Relaxed structures from a DFT study of Al(CH3)2Cp adsorbed on Al-terminated RuAl(100)

They can include metastable forms and reference structures, such as a clean host or a free molecule. Learned potentials proposed many of the starting structures, and made any amorphous part.

A slab (Al49C7H11Ru36), relaxed in rev-vdW-DF2 with the first 48 atoms held:
103
Lattice="10.7907 0 0 -4.1503 9.9606 0 0 0 25" pbc="T T F"
Al 0 0 6
Al 4.15 0.83 6
Al 8.3 1.66 6
Al 1.66 2.49 6
Al 5.81 3.32 6
Al -0.83 4.15 6
Al 3.32 4.98 6
Al 7.471 5.81 6
Al 0.83 6.64 6
Al 4.98 7.471 6
Al -1.66 8.3 6
Al 2.49 9.131 6
Ru 2.075 0.415 7.496
Ru 6.225 1.245 7.496
Ru -0.415 2.075 7.496
Ru 3.735 2.905 7.496
Ru 7.886 3.735 7.496
Ru 1.245 4.565 7.496
Ru 5.395 5.395 7.496
Ru -1.245 6.225 7.496
Ru 2.905 7.056 7.496
Ru 7.055 7.886 7.496
Ru 0.415 8.716 7.496
Ru 4.565 9.546 7.496
Al 0 0 8.993
Al 4.15 0.83 8.993
Al 8.3 1.66 8.993
Al 1.66 2.49 8.993
Al 5.81 3.32 8.993
Al -0.83 4.15 8.993
Al 3.32 4.98 8.993
Al 7.471 5.81 8.993
Al 0.83 6.64 8.993
Al 4.98 7.471 8.993
Al -1.66 8.3 8.993
Al 2.49 9.131 8.993
Ru 2.075 0.415 10.489
Ru 6.225 1.245 10.489
Ru -0.415 2.075 10.489
Ru 3.735 2.905 10.489
Ru 7.886 3.735 10.489
Ru 1.245 4.565 10.489
Ru 5.395 5.395 10.489
Ru -1.245 6.225 10.489
Ru 2.905 7.056 10.489
Ru 7.055 7.886 10.489
Ru 0.415 8.716 10.489
Ru 4.565 9.546 10.489
Al 10.783 0.008 11.97
Al 4.156 0.834 11.959
Al 8.298 1.68 12
Al 1.647 2.494 11.964
Al 5.854 3.31 12.004
Al -0.855 4.15 12.019
Al 3.303 4.985 11.972
Al 7.493 5.78 12.002
Al 0.821 6.636 11.972
Al 4.98 7.48 11.963
Al -1.662 8.289 11.965
Al 2.493 9.139 11.972
Ru 5.392 5.391 13.428
Ru 2.077 0.408 13.502
Ru 6.215 1.262 13.537
Ru -0.415 2.092 13.539
Ru 3.734 2.918 13.473
Ru 1.264 4.575 13.529
Ru -1.267 6.217 13.546
Ru 2.925 7.048 13.519
Ru 7.053 7.883 13.511
Ru 0.407 8.729 13.492
Ru 4.572 9.512 13.53
Ru 7.886 3.735 13.789
Al 0.006 0.007 14.778
Al 4.143 0.856 14.78
Al 8.307 1.559 14.807
Al 1.686 2.494 14.766
Al 0.841 6.664 14.751
Al -1.661 8.287 14.79
Al 2.48 9.123 14.777
Al 3.353 4.978 14.946
Al 7.363 5.886 14.93
Al 5.002 7.401 14.858
Al 5.66 3.367 14.978
Al -0.706 4.201 14.955
Al 7.965 3.822 16.409
C 5.497 4.183 16.904
C 4.121 4.939 16.91
H 0.038 5.025 16.995
C -0.814 4.34 17.145
C 6.593 5.314 17.084
C 4.441 6.32 17.238
C 5.789 6.593 17.169
H 6.241 7.548 17.445
H 3.345 4.487 17.549
H 3.689 7.081 17.467
H 6.964 1.647 17.574
H 8.748 1.589 17.604
H -0.424 3.437 17.638
C 7.872 2.26 17.667
H 5.53 3.478 17.749
H -1.42 4.888 17.894
H 7.128 5.251 18.061
H 7.889 2.671 18.695

A slab (Al49C7H11Ru36), relaxed in rev-vdW-DF2 with the first 48 atoms held:
103
Lattice="10.7907 0 0 -4.1503 9.9606 0 0 0 25" pbc="T T F"
Al 0 0 6
Al 4.15 0.83 6
Al 8.3 1.66 6
Al 1.66 2.49 6
Al 5.81 3.32 6
Al -0.83 4.15 6
Al 3.32 4.98 6
Al 7.471 5.81 6
Al 0.83 6.64 6
Al 4.98 7.471 6
Al -1.66 8.3 6
Al 2.49 9.131 6
Ru 2.075 0.415 7.496
Ru 6.225 1.245 7.496
Ru -0.415 2.075 7.496
Ru 3.735 2.905 7.496
Ru 7.886 3.735 7.496
Ru 1.245 4.565 7.496
Ru 5.395 5.395 7.496
Ru -1.245 6.225 7.496
Ru 2.905 7.056 7.496
Ru 7.055 7.886 7.496
Ru 0.415 8.716 7.496
Ru 4.565 9.546 7.496
Al 0 0 8.993
Al 4.15 0.83 8.993
Al 8.3 1.66 8.993
Al 1.66 2.49 8.993
Al 5.81 3.32 8.993
Al -0.83 4.15 8.993
Al 3.32 4.98 8.993
Al 7.471 5.81 8.993
Al 0.83 6.64 8.993
Al 4.98 7.471 8.993
Al -1.66 8.3 8.993
Al 2.49 9.131 8.993
Ru 2.075 0.415 10.489
Ru 6.225 1.245 10.489
Ru -0.415 2.075 10.489
Ru 3.735 2.905 10.489
Ru 7.886 3.735 10.489
Ru 1.245 4.565 10.489
Ru 5.395 5.395 10.489
Ru -1.245 6.225 10.489
Ru 2.905 7.056 10.489
Ru 7.055 7.886 10.489
Ru 0.415 8.716 10.489
Ru 4.565 9.546 10.489
Al 0.004 0 11.947
Al 8.3 1.664 11.947
Al 4.149 0.845 11.959
Al 1.664 2.528 11.996
Al 5.794 3.32 11.958
Al -0.796 4.169 11.996
Al 3.287 4.976 12.016
Al 7.485 5.815 11.959
Al 0.839 6.608 12.017
Al 4.965 7.463 11.961
Al -1.654 8.284 11.959
Al 2.489 9.113 11.961
Ru 2.075 0.408 13.487
Ru 6.226 1.242 13.502
Ru -0.408 2.086 13.487
Ru 7.879 3.733 13.487
Ru 5.411 5.4 13.502
Ru 7.052 7.886 13.502
Ru 0.413 8.732 13.501
Ru 4.569 9.551 13.484
Ru 3.72 2.917 13.553
Ru -1.228 6.216 13.554
Ru 2.89 7.033 13.566
Ru 1.249 4.573 13.976
Al 10.783 0.007 14.747
Al 8.31 1.656 14.746
Al 4.15 0.834 14.778
Al 5.824 3.31 14.761
Al 7.474 5.812 14.778
Al 4.977 7.488 14.765
Al -1.675 8.308 14.761
Al 2.507 9.134 14.764
Al 1.657 2.356 14.866
Al -0.954 4.095 14.871
Al 3.494 5 14.944
Al 0.781 6.81 14.945
Al 1.445 4.869 16.513
H 4.46 5.183 16.907
H 0.587 7.784 16.901
C 3.442 4.906 17.246
C 0.728 6.74 17.241
H 0.113 0.495 17.522
H 8.667 2.005 17.495
C 0.074 1.575 17.676
C 9.681 2.374 17.659
H 3.561 3.909 17.697
H -0.232 6.469 17.709
C -0.762 3.691 17.929
C 1.159 2.393 17.956
H 3.249 5.638 18.048
H 1.491 6.845 18.029
H 2.187 2.063 18.104
C 0.682 3.76 18.106
H -1.455 4.522 18.058
H 1.109 4.408 18.884

A slab (Al49C7H11Ru36), relaxed in rev-vdW-DF2 with the first 48 atoms held:
103
Lattice="10.7907 0 0 -4.1503 9.9606 0 0 0 25" pbc="T T F"
Al 0 0 6
Al 4.15 0.83 6
Al 8.3 1.66 6
Al 1.66 2.49 6
Al 5.81 3.32 6
Al -0.83 4.15 6
Al 3.32 4.98 6
Al 7.471 5.81 6
Al 0.83 6.64 6
Al 4.98 7.471 6
Al -1.66 8.3 6
Al 2.49 9.131 6
Ru 2.075 0.415 7.496
Ru 6.225 1.245 7.496
Ru -0.415 2.075 7.496
Ru 3.735 2.905 7.496
Ru 7.886 3.735 7.496
Ru 1.245 4.565 7.496
Ru 5.395 5.395 7.496
Ru -1.245 6.225 7.496
Ru 2.905 7.056 7.496
Ru 7.055 7.886 7.496
Ru 0.415 8.716 7.496
Ru 4.565 9.546 7.496
Al 0 0 8.993
Al 4.15 0.83 8.993
Al 8.3 1.66 8.993
Al 1.66 2.49 8.993
Al 5.81 3.32 8.993
Al -0.83 4.15 8.993
Al 3.32 4.98 8.993
Al 7.471 5.81 8.993
Al 0.83 6.64 8.993
Al 4.98 7.471 8.993
Al -1.66 8.3 8.993
Al 2.49 9.131 8.993
Ru 2.075 0.415 10.489
Ru 6.225 1.245 10.489
Ru -0.415 2.075 10.489
Ru 3.735 2.905 10.489
Ru 7.886 3.735 10.489
Ru 1.245 4.565 10.489
Ru 5.395 5.395 10.489
Ru -1.245 6.225 10.489
Ru 2.905 7.056 10.489
Ru 7.055 7.886 10.489
Ru 0.415 8.716 10.489
Ru 4.565 9.546 10.489
Al 4.132 0.856 11.999
Al 8.303 1.629 11.969
Al 1.683 2.489 12.003
Al 5.765 3.314 11.99
Al -0.782 4.154 11.959
Al 3.313 4.948 11.987
Al 7.464 5.84 11.97
Al 0.817 6.635 11.969
Al 4.982 7.494 11.971
Al -1.666 8.296 11.977
Al 2.494 9.133 11.961
Al -4.142 9.954 11.985
Ru 7.925 3.739 13.376
Ru 2.096 0.413 13.547
Ru 6.212 1.245 13.479
Ru -0.452 2.075 13.533
Ru 1.246 4.563 13.537
Ru 5.388 5.404 13.476
Ru -1.272 6.194 13.536
Ru 2.892 7.069 13.493
Ru 7.054 7.857 13.55
Ru 0.409 8.711 13.516
Ru 4.564 9.576 13.553
Ru 3.776 2.906 13.863
Al 1.569 2.473 14.807
Al 6.042 3.375 14.821
Al 3.314 5.085 14.81
Al 0.804 6.632 14.781
Al 4.972 7.469 14.778
Al -1.669 8.27 14.792
Al 2.49 9.155 14.767
Al -4.143 9.956 14.796
Al 4.198 0.731 14.924
Al -0.87 4.139 14.869
Al 8.233 1.715 14.953
Al 7.439 5.729 14.951
Al 4.265 2.89 16.522
C 7.752 2.422 16.879
C 6.541 3.429 16.897
C 7.228 4.85 16.873
H 0.159 9.914 16.971
C 4.25 0.996 17.346
C 8.903 3.241 17.305
C 8.612 4.582 17.307
H 7.581 1.522 17.492
H 6.691 5.603 17.473
H -0.921 2.819 17.596
H 3.403 5.168 17.588
H -1.473 5.367 17.592
C 3.364 4.09 17.831
H 3.321 1.019 17.941
H 6.053 3.335 17.891
H 2.296 3.831 17.933
H 5.112 1.066 18.034
H 3.829 3.983 18.826

A slab (Al49C7H11Ru36), relaxed in rev-vdW-DF2 with the first 48 atoms held:
103
Lattice="10.7907 0 0 -4.1503 9.9606 0 0 0 25" pbc="T T F"
Al 0 0 6
Al 4.15 0.83 6
Al 8.3 1.66 6
Al 1.66 2.49 6
Al 5.81 3.32 6
Al -0.83 4.15 6
Al 3.32 4.98 6
Al 7.471 5.81 6
Al 0.83 6.64 6
Al 4.98 7.471 6
Al -1.66 8.3 6
Al 2.49 9.131 6
Ru 2.075 0.415 7.496
Ru 6.225 1.245 7.496
Ru -0.415 2.075 7.496
Ru 3.735 2.905 7.496
Ru 7.886 3.735 7.496
Ru 1.245 4.565 7.496
Ru 5.395 5.395 7.496
Ru -1.245 6.225 7.496
Ru 2.905 7.056 7.496
Ru 7.055 7.886 7.496
Ru 0.415 8.716 7.496
Ru 4.565 9.546 7.496
Al 0 0 8.993
Al 4.15 0.83 8.993
Al 8.3 1.66 8.993
Al 1.66 2.49 8.993
Al 5.81 3.32 8.993
Al -0.83 4.15 8.993
Al 3.32 4.98 8.993
Al 7.471 5.81 8.993
Al 0.83 6.64 8.993
Al 4.98 7.471 8.993
Al -1.66 8.3 8.993
Al 2.49 9.131 8.993
Ru 2.075 0.415 10.489
Ru 6.225 1.245 10.489
Ru -0.415 2.075 10.489
Ru 3.735 2.905 10.489
Ru 7.886 3.735 10.489
Ru 1.245 4.565 10.489
Ru 5.395 5.395 10.489
Ru -1.245 6.225 10.489
Ru 2.905 7.056 10.489
Ru 7.055 7.886 10.489
Ru 0.415 8.716 10.489
Ru 4.565 9.546 10.489
Al 4.105 0.824 11.991
Al 8.349 1.664 11.959
Al 1.653 2.458 11.987
Al 5.804 3.349 11.97
Al -0.844 4.145 11.969
Al 3.322 5.004 11.971
Al 7.464 5.806 11.977
Al 0.834 6.643 11.961
Al 4.988 7.463 11.985
Al -1.678 8.327 11.999
Al 2.493 9.1 11.969
Al -4.128 9.959 12.004
Ru 6.265 1.249 13.376
Ru -0.414 2.073 13.536
Ru 3.728 2.913 13.476
Ru 7.859 3.704 13.536
Ru 1.233 4.578 13.493
Ru 5.394 5.367 13.55
Ru -1.251 6.221 13.516
Ru 7.077 7.884 13.547
Ru 0.402 8.715 13.479
Ru 4.529 9.546 13.534
Ru 2.904 7.086 13.552
Ru 2.116 0.415 13.864
Al 4.381 0.885 14.822
Al 1.654 2.595 14.809
Al -0.856 4.142 14.781
Al 3.311 4.979 14.778
Al 7.462 5.779 14.792
Al 0.831 6.665 14.766
Al 4.988 7.465 14.796
Al 6.55 9.944 14.808
Al 8.26 1.649 14.869
Al -1.612 8.2 14.926
Al 5.779 3.238 14.951
Al 2.422 9.185 14.952
Al 2.604 0.395 16.521
C 4.881 0.938 16.897
C 5.57 2.358 16.873
C 1.941 9.89 16.879
H -1.486 7.414 16.966
C 7.243 0.747 17.306
C 6.954 2.088 17.305
C -1.553 8.457 17.338
H 5.035 3.11 17.475
H 1.77 8.989 17.491
H 8.209 0.324 17.597
H 1.749 2.662 17.61
H 7.661 2.872 17.59
C 1.702 1.582 17.84
H 4.393 0.845 17.89
H 0.632 1.327 17.933
H -2.482 8.474 17.934
H -0.692 8.535 18.026
H 2.16 1.46 18.837

A slab (Al49C7H11Ru36), relaxed in rev-vdW-DF2 with the first 48 atoms held:
103
Lattice="10.7907 0 0 -4.1503 9.9606 0 0 0 25" pbc="T T F"
Al 0 0 6
Al 4.15 0.83 6
Al 8.3 1.66 6
Al 1.66 2.49 6
Al 5.81 3.32 6
Al -0.83 4.15 6
Al 3.32 4.98 6
Al 7.471 5.81 6
Al 0.83 6.64 6
Al 4.98 7.471 6
Al -1.66 8.3 6
Al 2.49 9.131 6
Ru 2.075 0.415 7.496
Ru 6.225 1.245 7.496
Ru -0.415 2.075 7.496
Ru 3.735 2.905 7.496
Ru 7.886 3.735 7.496
Ru 1.245 4.565 7.496
Ru 5.395 5.395 7.496
Ru -1.245 6.225 7.496
Ru 2.905 7.056 7.496
Ru 7.055 7.886 7.496
Ru 0.415 8.716 7.496
Ru 4.565 9.546 7.496
Al 0 0 8.993
Al 4.15 0.83 8.993
Al 8.3 1.66 8.993
Al 1.66 2.49 8.993
Al 5.81 3.32 8.993
Al -0.83 4.15 8.993
Al 3.32 4.98 8.993
Al 7.471 5.81 8.993
Al 0.83 6.64 8.993
Al 4.98 7.471 8.993
Al -1.66 8.3 8.993
Al 2.49 9.131 8.993
Ru 2.075 0.415 10.489
Ru 6.225 1.245 10.489
Ru -0.415 2.075 10.489
Ru 3.735 2.905 10.489
Ru 7.886 3.735 10.489
Ru 1.245 4.565 10.489
Ru 5.395 5.395 10.489
Ru -1.245 6.225 10.489
Ru 2.905 7.056 10.489
Ru 7.055 7.886 10.489
Ru 0.415 8.716 10.489
Ru 4.565 9.546 10.489
Al 1.657 2.485 11.949
Al 3.324 4.985 11.949
Al 10.779 0.002 11.967
Al 4.2 0.808 12.014
Al 8.263 1.651 12.03
Al 5.85 3.283 12.014
Al -0.86 4.142 11.965
Al 7.466 5.79 11.965
Al 0.826 6.671 11.964
Al 4.974 7.481 11.966
Al -1.643 8.312 11.965
Al 2.484 9.169 12.03
Ru 3.764 2.886 13.427
Ru 2.086 0.429 13.497
Ru -0.397 2.086 13.507
Ru 1.235 4.572 13.466
Ru 5.387 5.38 13.496
Ru -1.259 6.234 13.485
Ru 2.903 7.035 13.506
Ru 7.065 7.879 13.489
Ru 7.854 3.719 13.576
Ru 0.418 8.75 13.576
Ru 4.559 9.55 13.56
Ru 6.224 1.246 13.886
Al 1.704 2.53 14.768
Al -0.83 4.173 14.76
Al 3.301 4.926 14.764
Al 7.459 5.804 14.783
Al 0.809 6.632 14.759
Al 4.994 7.45 14.76
Al -1.658 8.314 14.782
Al -4.126 9.955 14.76
Al 8.445 1.705 14.943
Al 2.505 8.98 14.943
Al 4.014 0.892 15.071
Al 5.697 3.422 15.071
Al 6.583 1.007 16.544
H 9.513 1.873 16.937
H 2.74 7.926 16.924
C 3.822 1.395 17.117
C 5.154 3.404 17.116
C 8.445 1.781 17.207
C 2.443 8.952 17.208
C 2.954 2.592 17.253
C 3.714 3.738 17.252
H 1.868 2.57 17.414
H 3.313 4.748 17.409
C 5.213 1.919 17.589
H 8.144 2.762 17.608
H 1.43 8.868 17.633
H 3.452 0.506 17.654
H 5.83 4.091 17.652
H 8.464 1.058 18.043
H 3.144 9.193 18.027
H 5.287 1.871 18.699
